Relaxed crystal structures

CsSrCl3 (P4/mbm), relaxed in r2SCAN+rVV10:
{"group": "P4/mbm", "cell": {"a": 7.775, "c": 5.727}, "sites": [["Cs", "2c", 0, 0.5, 0.5], ["Sr", "2a", 0, 0, 0], ["Cl", "2b", 0, 0, 0.5], ["Cl", "4g", 0.1861, 0.6861, 0]]}

KCaI3 (R-3c), relaxed in r2SCAN+rVV10:
{"group": "R-3c", "cell": {"a": 8.535, "c": 20.186}, "sites": [["K", "6a", 0, 0, 0.25], ["Ca", "6b", 0, 0, 0], ["I", "18e", 0.4044, 0, 0.25]]}

CsSrI3 (R-3c), relaxed in r2SCAN+rVV10:
{"group": "R-3c", "cell": {"a": 9.061, "c": 20.936}, "sites": [["Cs", "6a", 0, 0, 0.25], ["Sr", "6b", 0, 0, 0], ["I", "18e", 0.4223, 0, 0.25]]}

RbSrI3 (R-3c), relaxed in r2SCAN+rVV10:
{"group": "R-3c", "cell": {"a": 8.961, "c": 20.721}, "sites": [["Rb", "6a", 0, 0, 0.25], ["Sr", "6b", 0, 0, 0], ["I", "18e", 0.4032, 0, 0.25]]}

KMgI3 (R-3c), relaxed in r2SCAN+rVV10:
{"group": "R-3c", "cell": {"a": 8.136, "c": 19.361}, "sites": [["K", "6a", 0, 0, 0.25], ["Mg", "6b", 0, 0, 0], ["I", "18e", 0.4221, 0, 0.25]]}

RbCaI3 (R-3c), relaxed in r2SCAN+rVV10:
{"group": "R-3c", "cell": {"a": 8.63, "c": 20.275}, "sites": [["Rb", "6a", 0, 0, 0.25], ["Ca", "6b", 0, 0, 0], ["I", "18e", 0.4199, 0, 0.25]]}

LiBaI3 (Cmcm), relaxed in r2SCAN+rVV10:
{"group": "Cmcm", "cell": {"a": 4.667, "b": 14.246, "c": 10.792}, "sites": [["Ba", "4c", 0, 0.2522, 0.25], ["Li", "4a", 0, 0, 0], ["I", "4c", 0, 0.9335, 0.25], ["I", "8f", 0, 0.6381, 0.056]]}

LiRaI3 (Cmcm), relaxed in r2SCAN+rVV10:
{"group": "Cmcm", "cell": {"a": 4.77, "b": 14.277, "c": 10.97}, "sites": [["Ra", "4c", 0, 0.2514, 0.25], ["Li", "4a", 0, 0, 0], ["I", "4c", 0, 0.9385, 0.25], ["I", "8f", 0, 0.6365, 0.0538]]}

LiBaBr3 (Cmcm), relaxed in r2SCAN+rVV10:
{"group": "Cmcm", "cell": {"a": 4.388, "b": 12.973, "c": 9.98}, "sites": [["Ba", "4c", 0, 0.2525, 0.25], ["Li", "4a", 0, 0, 0], ["Br", "4c", 0, 0.9382, 0.25], ["Br", "8f", 0, 0.6372, 0.0549]]}
